Relaxed structures from a DFT study of these cases:
- Si on Zn's site with added H near the interface of amorphous Al2O3 on amorphous InGaZn4O7
- Si on Zn's site near the interface of amorphous Al2O3 on amorphous InGaZn4O7

They can include metastable forms and reference structures, such as a clean host or a free molecule. Learned potentials proposed many of the starting structures, and made any amorphous part.

A periodic cell (Al52Ga11HIn11O155SiZn43, charge +3), relaxed in r2SCAN:
274
Lattice="11 0 0 0 11 0 0 0 25.5228" pbc="T T T"
O 2.19 0.309 0.047
Al 3.627 1.349 0.049
Zn 3.58 4.38 0.044
Zn 0.565 1.325 0.211
O 5.536 3.9 0.172
O 8.558 7.737 0.208
Zn 2.308 6.915 0.317
Al 10.69 4.577 0.362
Zn 10.53 7.888 0.411
Zn 5.098 8.639 0.395
Ga 6.654 0.5 0.52
In 7.537 5.809 0.626
O 7.008 9.728 0.62
O 3.212 8.809 0.796
Zn 8.624 2.337 1.402
O 3.013 5.587 1.459
O 6.035 7.19 1.456
O 3.967 1.901 1.706
O 10.425 1.58 1.856
O 6.877 1.385 2.133
O 7.76 4.017 2.072
O 0.865 7.611 2.108
O 10.851 4.489 2.163
In 7.748 8.451 2.157
In 5.705 3.209 2.268
Zn 4.476 6.518 2.386
Zn 1.364 5.722 2.572
Zn 2.354 8.883 2.611
O 8.766 6.658 2.677
Zn 10.67 10.921 2.802
Ga 3.059 0.977 3.029
O 9.527 9.383 3.049
O 1.671 10.701 3.034
Zn 0.351 2.803 3.175
O 4.921 4.896 3.364
Zn 10.471 7.666 3.494
In 8.953 4.828 3.644
O 3.807 7.904 3.637
O 6.953 9.54 3.745
Zn 6.341 0.584 3.82
O 2.175 2.441 3.84
O 4.409 10.985 3.81
O 5.419 2.492 4.442
Zn 5.2 9.016 4.448
O 1.956 5.485 4.466
O 10.217 3.407 4.736
In 3.455 3.881 4.657
Ga 8.671 10.002 4.691
O 1.02 8.446 4.839
O 10.309 0.176 4.85
Zn 5.767 5.811 4.868
Zn 1.145 10.425 5.037
Zn 2.665 7.29 5.106
O 9.966 6.39 5.156
O 7.587 5.027 5.301
O 7.668 0.45 5.375
Zn 4.317 0.652 5.65
O 6.401 7.386 5.725
In 0.389 4.873 5.77
Zn 9.441 1.611 5.908
Ga 8.188 6.868 5.977
O 8.931 8.706 6.026
O 4.649 4.716 6.131
O 2.459 0.31 6.183
In 6.448 3.279 6.159
O 4.93 9.77 6.24
In 10.875 8.064 6.549
O 1.807 3.632 6.724
Zn 6.58 10.767 6.838
O 3.349 7.646 6.894
Zn 1.495 1.706 6.99
O 5.434 1.464 7.096
O 8.22 2.528 7.146
Zn 5.376 8.106 7.305
Zn 2.961 9.623 7.288
O 0.57 6.246 7.48
O 10.708 1.483 7.628
O 0.95 9.384 7.681
O 8.646 6.791 7.875
Zn 4.668 5.168 8.017
O 6.204 3.997 8.225
Zn 2.323 6.857 8.284
O 6.674 9.57 8.367
Zn 4.179 1.225 8.552
Zn 9.678 2.842 8.563
Ga 1.97 3.886 8.569
Zn 0.066 10.818 8.577
Zn 6.933 2.245 8.694
Zn 7.292 5.51 8.755
O 5.681 6.754 8.778
O 2.552 2.171 8.949
Zn 10.223 5.729 8.856
O 3.85 10.32 8.935
In 8.256 8.522 9.087
O 3.121 5.161 9.21
O 0.362 4.098 9.431
O 8.792 4.458 9.467
O 9.521 10.087 9.679
O 5.662 1.365 9.943
O 2.377 7.713 9.969
Zn 5.652 10.274 9.959
O 8.49 1.964 10.064
O 1.137 0.053 10.253
O 10.374 7.09 10.414
Zn 5.501 7.099 10.649
In 2.761 9.666 10.615
O 7.747 7.095 10.675
Ga 8.491 0.282 10.787
In 2.136 1.75 11.017
Ga 8.319 3.614 11.082
Ga 1.111 7.267 11.159
O 4.75 8.833 11.181
O 7.173 10.122 11.231
O 6.526 3.915 11.337
Zn 3.424 5.102 11.295
Ga 5.367 2.451 11.382
Zn 0.27 4.426 11.38
Zn 10.834 10.16 11.386
Si 9.124 6.895 11.535
O 3.682 3.184 11.588
O 3.447 0.281 11.814
O 9.455 5.279 11.901
O 1.058 8.858 12.049
O 0.559 2.661 12.061
O 1.598 5.726 12.081
H 4.926 8.958 12.124
O 4.877 6.086 12.197
O 9.584 0.292 12.28
O 9.262 8.177 12.57
O 8.458 2.734 12.815
Zn 6.52 5.234 12.812
Zn 7.623 9.389 12.958
O 5.656 1.544 13.074
Ga 10.128 1.936 13.111
Al 4.101 0.506 13.417
Zn 10.93 8.512 13.68
O 7.901 6.145 13.774
O 2.847 7.458 13.882
Zn 4.27 3.261 14.042
Zn 9.548 5.248 13.957
Al 1.828 6.004 14.048
Ga 7.085 2.389 14.059
Zn 4.667 6.84 14.108
Zn 1.527 2.651 14.175
O 2.667 4.408 14.202
O 0.098 6.637 14.241
O 6.184 8.142 14.214
O 0.216 1.174 14.313
O 3.184 1.67 14.256
O 6.132 3.997 14.334
O 4.176 9.954 14.313
O 10.5 3.684 14.374
O 7.182 10.445 14.537
O 1.155 9.577 14.778
Al 2.782 8.905 14.888
Al 7.533 7.27 15.095
Al 5.716 9.686 15.276
Al 0.319 10.961 15.512
O 7.798 1.804 15.643
O 4.346 5.752 15.84
Al 8.077 0.093 15.902
O 9.061 7.776 15.862
O 9.676 10.361 15.891
O 1.717 5.936 15.958
Al 10.711 3.714 16.118
Al 2.878 4.418 16.117
Al 5.897 4.682 16.094
Al 0.089 6.69 16.085
O 1.458 3.2 16.23
O 4.547 3.272 16.17
O 6.793 6.294 16.324
O 5.326 0.127 16.523
O 3.159 8.374 16.533
O 10.032 5.351 16.565
O 6.431 8.874 16.712
O 7.404 4.044 16.948
O 0.886 0.482 17.005
Al 9.723 8.956 16.987
Al 4.806 1.761 17.091
O 0.32 8.175 17.07
O 9.826 2.758 17.228
Al 3.517 6.51 17.398
Al 1.584 1.938 17.52
Al 7.947 2.394 17.518
Al 8.49 5.301 17.562
O 7.739 0.08 17.677
Al 1.912 8.649 17.83
O 3.261 1.499 17.91
O 3.08 4.756 17.862
Al 6.432 7.449 17.861
Al 6.095 10.254 17.994
O 6.136 2.297 18.176
O 5.027 6.505 18.401
O 7.788 6.572 18.596
O 2.433 7.197 18.613
O 9.442 9.424 18.67
O 2.223 10.037 18.822
O 1.083 2.937 18.878
O 8.758 1.892 19.136
Al 10.183 3.043 19.114
O 9.173 4.546 19.089
O 5.954 8.806 19.073
O 5.095 0.125 19.323
Al 8.956 0.138 19.278
Al 3.334 0.337 19.258
Al 2.513 4.186 19.436
Al 5.738 3.073 19.705
O 6.459 4.667 20.037
O 3.929 3.103 20.058
O 1.148 5.274 20.051
Al 5.199 5.909 20.08
O 0.726 8.403 20.11
Al 9.996 8.488 20.067
Al 8.205 5.594 20.175
O 10.673 0.243 20.252
Al 2.027 6.95 20.331
Al 1.186 10.129 20.422
O 9.356 6.969 20.481
O 3.568 5.578 20.617
Al 5.025 8.637 20.584
O 7.74 10.777 20.555
O 2.442 0.42 20.787
Al 6.1 0.341 20.893
O 10.556 3.01 20.938
O 3.291 8.339 20.973
O 5.878 2.064 21.141
O 5.853 7.149 21.179
Al 0.595 4.344 21.42
O 9.523 9.175 21.649
Al 10.747 1.412 21.681
O 5.284 9.974 21.674
Al 4.216 2.64 21.833
O 8.379 5.527 22.039
O 2.213 3.74 22.054
O 1.825 6.627 22.137
Al 9.03 7.281 22.204
Al 8.395 10.461 22.235
O 0.953 10.054 22.352
O 9.232 1.107 22.52
Al 3.293 5.336 22.509
Al 2.351 0.312 22.584
O 3.956 1.148 22.773
O 4.717 4.087 22.799
Al 2.96 8.075 22.75
O 6.83 0.32 22.989
O 1.065 1.602 22.954
O 10.808 4.785 22.97
O 7.632 7.928 23.016
Al 5.971 7.22 23.084
O 4.206 6.841 23.154
Al 8.974 4.555 23.348
O 10.431 7.482 23.3
O 7.562 3.366 23.405
Al 10.616 9.305 23.381
Al 5.064 10.566 23.401
O 3.252 9.849 23.508
Al 7.904 1.646 23.555
Al 0.818 6.345 23.66
Al 1.643 3.257 23.785
O 8.958 9.935 23.908
Al 6.042 4.205 23.983
O 2.293 5.093 24.099
O 5.765 8.868 24.117
O 6.521 5.874 24.203
O 1.932 7.864 24.229
Al 7.7 8.876 24.574
O 3.027 2.732 24.762
Al 2.124 9.564 25.033
O 5.056 0.413 25.101
O 0.404 3.155 25.133
O 9.081 4.727 25.137
O 0.299 9.544 25.096
O 8.026 1.469 25.287
O 0.363 6.137 25.444

A periodic cell (Al52Ga11HIn11O155SiZn43, charge +3), relaxed in HSE06:
274
Lattice="11 0 0 0 11 0 0 0 25.5228" pbc="T T T"
O 2.198 0.31 0.022
Al 3.635 1.347 0.03
Zn 3.592 4.378 0.03
Zn 0.577 1.339 0.183
O 5.54 3.887 0.158
O 8.57 7.755 0.203
Al 10.709 4.591 0.335
Zn 2.312 6.925 0.291
Zn 10.544 7.898 0.384
Zn 5.11 8.648 0.374
Ga 6.663 0.505 0.499
In 7.569 5.833 0.618
O 7.017 9.734 0.602
O 3.216 8.813 0.77
Zn 8.639 2.333 1.383
O 3.031 5.605 1.434
O 6.052 7.202 1.436
O 3.985 1.888 1.689
O 10.445 1.581 1.841
O 6.889 1.386 2.109
O 7.783 4.026 2.05
O 10.88 4.5 2.127
O 0.869 7.612 2.103
In 7.752 8.461 2.139
In 5.739 3.216 2.243
Zn 4.49 6.532 2.368
Zn 1.385 5.727 2.549
Zn 2.358 8.888 2.585
O 8.749 6.655 2.659
Zn 10.671 10.928 2.797
Ga 3.075 0.987 3.019
O 9.524 9.384 3.036
O 1.687 10.71 3.032
Zn 0.362 2.825 3.154
O 4.94 4.905 3.333
Zn 10.468 7.671 3.479
In 8.953 4.836 3.63
O 3.813 7.915 3.625
O 6.959 9.541 3.723
O 4.416 0.022 3.836
Zn 6.346 0.625 3.822
O 2.206 2.46 3.821
O 5.5 2.531 4.394
Zn 5.214 9.024 4.436
O 1.973 5.481 4.454
In 3.488 3.899 4.595
O 10.23 3.444 4.7
Ga 8.663 9.984 4.677
O 10.297 0.166 4.838
O 1.02 8.445 4.844
Zn 5.789 5.782 4.865
Zn 1.136 10.421 5.02
O 9.972 6.388 5.136
Zn 2.67 7.3 5.094
O 7.605 5.02 5.297
O 7.667 0.421 5.381
Zn 4.268 0.591 5.686
In 0.402 4.879 5.744
O 6.408 7.369 5.72
Zn 9.416 1.561 5.933
Ga 8.193 6.856 5.966
O 8.938 8.687 6.006
O 4.644 4.688 6.106
O 2.413 0.286 6.214
In 6.446 3.26 6.152
O 4.929 9.744 6.239
In 10.87 8.045 6.53
O 1.751 3.634 6.754
Zn 6.558 10.758 6.839
O 3.33 7.636 6.902
Zn 1.475 1.714 7.007
O 5.399 1.457 7.075
O 8.196 2.507 7.15
Zn 5.362 8.081 7.29
Zn 2.919 9.6 7.319
O 0.546 6.236 7.465
O 10.683 1.456 7.638
O 0.914 9.338 7.701
O 8.639 6.783 7.866
Zn 4.655 5.157 8.001
O 6.196 3.995 8.198
Zn 2.291 6.854 8.291
O 6.678 9.573 8.381
Zn 4.166 1.226 8.561
Zn 9.655 2.816 8.576
Ga 1.944 3.888 8.586
Zn 0.05 10.791 8.577
Zn 6.916 2.26 8.709
Zn 7.289 5.496 8.746
O 5.68 6.738 8.776
Zn 10.218 5.72 8.868
O 3.834 10.32 8.941
O 2.53 2.171 8.955
In 8.241 8.498 9.061
O 3.11 5.158 9.198
O 0.35 4.107 9.463
O 8.778 4.44 9.48
O 9.488 10.058 9.676
O 5.644 1.373 9.947
O 2.365 7.715 9.98
Zn 5.646 10.276 9.963
O 8.474 1.951 10.084
O 1.137 0.033 10.248
O 10.386 7.075 10.428
Zn 5.492 7.098 10.646
In 2.757 9.661 10.618
O 7.76 7.109 10.665
Ga 8.476 0.262 10.789
In 2.129 1.73 11.014
Ga 8.312 3.6 11.099
Ga 1.118 7.258 11.18
O 4.742 8.83 11.174
Zn 3.421 5.084 11.319
Zn 10.817 10.103 11.334
O 7.141 10.155 11.271
Ga 5.353 2.439 11.401
O 6.527 3.889 11.369
Zn 0.261 4.421 11.417
Si 9.127 6.899 11.533
O 3.666 3.165 11.558
O 3.436 0.271 11.821
O 9.435 5.286 11.912
O 0.552 2.635 12.052
O 1.597 5.723 12.104
O 1.054 8.849 12.056
H 4.922 8.965 12.109
O 4.883 6.082 12.2
O 9.601 0.261 12.252
O 9.262 8.172 12.569
O 8.48 2.719 12.839
Zn 6.523 5.226 12.832
Zn 7.603 9.376 12.975
O 5.637 1.557 13.102
Ga 10.132 1.877 13.069
Al 4.077 0.513 13.426
Zn 10.939 8.533 13.695
O 7.89 6.156 13.801
O 2.842 7.474 13.906
Zn 9.559 5.297 13.976
Ga 7.093 2.388 14.08
Zn 4.271 3.243 14.097
Al 1.833 6.012 14.076
Zn 4.66 6.857 14.115
O 3.144 1.681 14.231
Zn 1.496 2.689 14.187
O 2.689 4.428 14.219
O 6.181 8.163 14.216
O 0.115 6.675 14.273
O 4.168 9.973 14.335
O 0.162 1.219 14.361
O 10.575 3.774 14.385
O 6.14 3.991 14.354
O 7.188 10.455 14.558
O 1.159 9.62 14.787
Al 2.773 8.925 14.909
Al 7.516 7.287 15.113
Al 5.715 9.707 15.286
Al 0.315 10.99 15.536
O 7.796 1.806 15.673
Al 8.071 0.095 15.931
O 4.346 5.755 15.853
O 9.03 7.807 15.879
O 9.678 10.38 15.914
O 1.727 5.94 15.978
Al 10.745 3.764 16.126
Al 2.894 4.431 16.132
Al 5.902 4.696 16.103
Al 0.116 6.706 16.108
O 1.48 3.219 16.248
O 4.561 3.273 16.191
O 6.767 6.313 16.332
O 5.339 0.144 16.535
O 3.147 8.382 16.546
O 10.046 5.391 16.592
O 6.393 8.875 16.718
O 7.417 4.074 16.947
O 0.893 0.513 17.019
Al 9.719 8.968 16.994
Al 4.83 1.768 17.123
O 0.319 8.194 17.073
O 9.84 2.819 17.226
Al 3.519 6.517 17.407
Al 1.602 1.96 17.531
Al 7.972 2.437 17.511
Al 8.512 5.308 17.582
O 7.739 0.04 17.696
Al 1.908 8.654 17.844
O 3.275 1.507 17.922
O 3.095 4.765 17.874
Al 6.429 7.452 17.865
Al 6.097 10.249 17.999
O 6.164 2.319 18.188
O 5.022 6.523 18.416
O 7.787 6.573 18.598
O 2.426 7.197 18.614
O 9.461 9.428 18.678
O 2.226 10.044 18.824
O 1.097 2.953 18.886
O 8.789 1.885 19.098
Al 10.198 3.053 19.109
O 9.172 4.549 19.107
O 5.97 8.81 19.082
O 5.102 0.132 19.319
Al 8.961 0.135 19.27
Al 3.341 0.336 19.259
Al 2.529 4.199 19.447
Al 5.75 3.087 19.714
O 6.462 4.68 20.044
O 3.945 3.116 20.063
O 1.161 5.28 20.055
Al 5.205 5.919 20.086
O 0.738 8.412 20.112
Al 10.009 8.498 20.073
Al 8.204 5.608 20.18
O 10.679 0.246 20.252
Al 2.041 6.953 20.332
Al 1.189 10.14 20.422
O 9.351 6.986 20.477
O 3.577 5.582 20.619
Al 5.042 8.64 20.587
O 7.753 10.794 20.555
O 2.449 0.423 20.782
Al 6.111 0.349 20.888
O 10.566 3.01 20.933
O 3.31 8.336 20.967
O 5.886 2.071 21.14
O 5.864 7.154 21.184
Al 0.606 4.342 21.414
O 9.53 9.183 21.65
Al 10.76 1.413 21.674
O 5.295 9.985 21.664
Al 4.228 2.648 21.832
O 2.225 3.745 22.045
O 8.389 5.539 22.035
O 1.842 6.631 22.129
Al 9.037 7.29 22.2
Al 8.41 10.477 22.23
O 0.956 10.073 22.345
O 9.245 1.116 22.517
Al 3.301 5.34 22.504
Al 2.359 0.321 22.576
Al 2.979 8.075 22.738
O 3.962 1.155 22.765
O 4.727 4.089 22.802
O 1.076 1.612 22.941
O 6.842 0.329 22.976
O 10.817 4.795 22.955
O 7.644 7.924 23.021
Al 5.983 7.221 23.084
O 4.219 6.84 23.151
Al 8.986 4.569 23.34
O 10.444 7.489 23.284
O 7.578 3.377 23.401
Al 10.625 9.311 23.364
Al 5.072 10.572 23.387
Al 7.913 1.656 23.54
O 3.262 9.854 23.488
Al 0.829 6.351 23.64
Al 1.654 3.266 23.771
O 8.967 9.941 23.897
Al 6.057 4.21 23.982
O 2.302 5.097 24.086
O 5.776 8.875 24.098
O 6.531 5.877 24.21
O 1.941 7.874 24.203
Al 7.71 8.884 24.563
O 3.02 2.732 24.762
Al 2.132 9.57 25.005
O 5.066 0.414 25.084
O 0.406 3.166 25.105
O 9.096 4.75 25.122
O 0.311 9.547 25.074
O 8.03 1.475 25.267
O 0.378 6.151 25.42

A periodic cell (Al52Ga11HIn11O155SiZn43, charge +2, net moment 1 μB), relaxed in HSE06:
274
Lattice="11 0 0 0 11 0 0 0 25.5228" pbc="T T T"
O 2.199 0.316 -0.001
Al 3.637 1.348 0.013
Zn 3.599 4.372 0.026
Zn 0.565 1.329 0.132
O 5.54 3.88 0.15
O 8.578 7.766 0.181
Al 10.703 4.595 0.314
Zn 2.33 6.91 0.252
Zn 10.549 7.91 0.389
Zn 5.11 8.648 0.363
Ga 6.663 0.503 0.487
In 7.586 5.839 0.629
O 7.018 9.734 0.581
O 3.218 8.814 0.754
Zn 8.644 2.312 1.376
O 3.031 5.606 1.413
O 6.044 7.205 1.419
O 3.992 1.871 1.673
O 10.449 1.556 1.8
O 7.791 3.996 2.032
O 6.898 1.362 2.101
O 10.883 4.486 2.103
O 0.865 7.605 2.091
In 7.755 8.454 2.109
In 5.754 3.195 2.226
Zn 4.49 6.522 2.353
Zn 1.384 5.719 2.518
O 8.712 6.614 2.594
Zn 2.367 8.867 2.564
Zn 10.679 10.897 2.745
Ga 3.081 0.962 2.997
O 9.534 9.353 2.986
O 1.69 10.685 3
Zn 0.362 2.794 3.111
O 4.928 4.878 3.287
Zn 10.472 7.651 3.474
In 8.96 4.812 3.603
O 3.814 7.904 3.605
O 6.967 9.549 3.671
O 4.408 0.01 3.837
Zn 6.335 0.622 3.827
O 2.201 2.43 3.784
O 5.536 2.522 4.352
O 1.99 5.456 4.41
Zn 5.254 8.976 4.411
In 3.488 3.856 4.564
Ga 8.663 9.968 4.627
O 10.23 3.401 4.653
O 10.297 0.14 4.781
Zn 5.795 5.733 4.813
O 1 8.414 4.835
Zn 1.124 10.382 4.975
O 9.979 6.34 5.058
Zn 2.66 7.284 5.066
O 7.609 4.993 5.262
O 7.675 0.387 5.368
O 6.402 7.349 5.612
Zn 4.247 0.496 5.708
In 0.423 4.817 5.674
Zn 9.416 1.503 5.914
Ga 8.18 6.826 5.912
O 8.942 8.646 5.915
In 6.461 3.223 6.13
O 4.652 4.649 6.051
O 2.388 0.176 6.216
O 5 9.71 6.204
In 10.842 7.986 6.513
O 1.771 3.546 6.669
O 3.304 7.63 6.866
Zn 6.588 10.743 6.862
O 5.393 1.427 7.037
Zn 1.482 1.631 7.013
O 8.201 2.46 7.115
Zn 5.357 8.06 7.204
O 0.57 6.155 7.375
Zn 2.86 9.542 7.378
O 10.681 1.355 7.609
O 8.662 6.779 7.782
O 0.883 9.193 7.771
Zn 4.655 5.098 7.936
O 6.213 3.986 8.16
Zn 2.271 6.81 8.253
O 6.705 9.575 8.414
Zn 9.673 2.755 8.535
Ga 1.977 3.814 8.504
Zn 4.208 1.16 8.567
O 5.648 6.727 8.637
Zn 0.071 10.714 8.598
Zn 6.916 2.259 8.703
Zn 10.23 5.576 8.704
Zn 7.274 5.513 8.781
O 2.545 2.097 8.887
O 3.85 10.266 8.93
In 8.259 8.471 9.05
O 3.102 5.112 9.1
O 0.378 3.97 9.386
O 8.777 4.406 9.379
O 9.525 9.999 9.699
O 5.655 1.362 9.941
O 8.487 1.945 10.019
O 2.574 7.622 9.981
Zn 5.662 10.212 10.067
O 1.188 10.97 10.231
O 10.606 6.828 10.293
Zn 4.911 7.242 10.292
O 7.971 6.965 10.521
In 2.837 9.649 10.683
Ga 8.557 0.28 10.768
In 2.137 1.697 10.971
Ga 8.321 3.539 11.071
Ga 1.253 7.196 11.153
Zn 0.423 4.348 11.331
Si 9.313 6.533 11.298
O 4.725 8.861 11.286
O 7.184 10.264 11.29
Ga 5.382 2.439 11.396
O 6.549 3.896 11.354
Zn 3.468 5.016 11.351
Zn 10.849 10.078 11.376
O 3.678 3.132 11.475
O 3.441 0.313 11.843
O 9.517 4.954 11.784
O 4.907 6.152 11.954
O 1.109 8.791 11.996
O 9.765 0.433 12.129
O 0.686 2.642 12.129
O 1.694 5.685 12.102
O 8.446 2.652 12.843
Zn 6.475 5.341 12.787
Zn 4.737 7.859 13.029
H 9.09 7.921 12.986
O 9.324 8.864 13.046
O 5.629 1.62 13.123
Ga 10.165 1.978 13.115
Zn 7.525 9.682 13.062
Al 4.097 0.547 13.435
O 7.973 6.287 13.673
Zn 0.122 8.647 13.763
Zn 9.64 5.395 13.9
O 2.963 7.569 13.875
Ga 7.103 2.439 14.121
Al 2.007 6.08 14.123
O 6.312 8.375 14.142
Zn 1.551 2.713 14.173
Zn 4.314 3.259 14.15
O 2.728 4.438 14.247
O 3.171 1.69 14.279
O 6.175 4.083 14.334
O 0.223 6.734 14.253
O 0.156 1.282 14.427
O 10.515 3.795 14.361
O 4.22 10.013 14.363
O 7.139 10.723 14.647
O 1.288 9.723 14.848
Al 7.527 7.365 15.048
Al 2.868 8.949 14.978
Al 5.752 9.82 15.333
Al 0.35 0.047 15.587
O 7.828 1.928 15.75
O 9.029 7.813 15.907
O 9.701 10.429 15.948
Al 8.126 0.215 15.994
O 4.314 5.696 16.017
O 1.787 6.005 15.999
Al 10.743 3.788 16.097
Al 5.882 4.796 16.081
Al 0.165 6.741 16.092
O 4.594 3.254 16.184
Al 2.946 4.443 16.18
O 1.477 3.268 16.26
O 6.745 6.407 16.256
O 5.303 0.173 16.607
O 10.085 5.431 16.568
O 3.188 8.418 16.605
O 6.412 8.933 16.72
O 7.399 4.184 16.971
Al 9.72 8.99 16.989
O 0.872 0.58 17.088
O 0.337 8.234 17.061
Al 4.837 1.803 17.16
O 9.844 2.899 17.247
Al 3.522 6.494 17.443
Al 7.968 2.562 17.536
Al 1.606 2.026 17.56
Al 8.552 5.379 17.562
O 7.742 0.065 17.733
Al 6.417 7.481 17.824
O 3.062 4.737 17.95
Al 1.926 8.667 17.854
O 3.274 1.557 17.959
Al 6.102 10.279 18.02
O 6.177 2.37 18.218
O 5.023 6.571 18.458
O 7.781 6.615 18.572
O 2.41 7.201 18.629
O 9.476 9.462 18.678
O 2.228 10.059 18.84
O 1.088 2.971 18.942
O 8.793 1.932 19.102
Al 10.201 3.1 19.116
O 9.177 4.601 19.102
O 5.973 8.84 19.085
O 5.102 0.169 19.345
Al 8.954 0.174 19.256
Al 3.338 0.36 19.266
Al 2.517 4.202 19.515
Al 5.755 3.116 19.741
O 3.955 3.121 20.115
O 6.462 4.711 20.066
O 1.138 5.311 20.078
Al 5.196 5.942 20.099
O 0.731 8.434 20.13
Al 10.003 8.532 20.069
Al 8.185 5.647 20.16
O 10.678 0.274 20.265
Al 2.021 6.973 20.338
Al 1.184 10.165 20.422
O 9.331 7.024 20.467
O 3.573 5.587 20.644
Al 5.04 8.655 20.578
O 7.762 10.823 20.558
O 2.448 0.441 20.793
Al 6.117 0.365 20.893
O 10.53 3.048 20.956
O 3.311 8.345 20.971
O 5.918 2.091 21.166
O 5.857 7.173 21.198
Al 0.572 4.378 21.426
Al 10.753 1.444 21.672
O 9.531 9.206 21.653
O 5.298 9.996 21.663
Al 4.268 2.643 21.855
O 2.187 3.779 22.047
O 8.383 5.566 22.023
O 1.837 6.652 22.137
Al 9.032 7.314 22.191
Al 8.416 10.501 22.228
O 0.959 10.085 22.355
O 9.245 1.138 22.525
Al 3.289 5.351 22.509
Al 2.357 0.329 22.579
Al 2.978 8.086 22.736
O 3.966 1.159 22.778
O 4.716 4.096 22.822
O 1.073 1.623 22.942
O 6.842 0.338 22.977
O 10.795 4.836 22.964
O 7.641 7.941 23.015
Al 5.979 7.234 23.084
O 4.212 6.848 23.166
Al 8.968 4.596 23.33
O 10.435 7.511 23.281
O 7.57 3.397 23.392
Al 10.622 9.329 23.363
Al 5.074 10.569 23.383
Al 7.903 1.676 23.53
O 3.265 9.857 23.484
Al 0.812 6.371 23.636
Al 1.652 3.277 23.764
O 8.969 9.961 23.897
Al 6.057 4.228 23.986
O 2.297 5.111 24.094
O 5.77 8.882 24.089
O 6.535 5.891 24.213
O 1.927 7.891 24.199
Al 7.714 8.896 24.552
O 3.013 2.736 24.757
Al 2.13 9.575 24.998
O 5.066 0.411 25.077
O 0.397 3.17 25.085
O 9.089 4.758 25.113
O 0.307 9.567 25.078
O 8.019 1.486 25.254
O 0.371 6.159 25.415
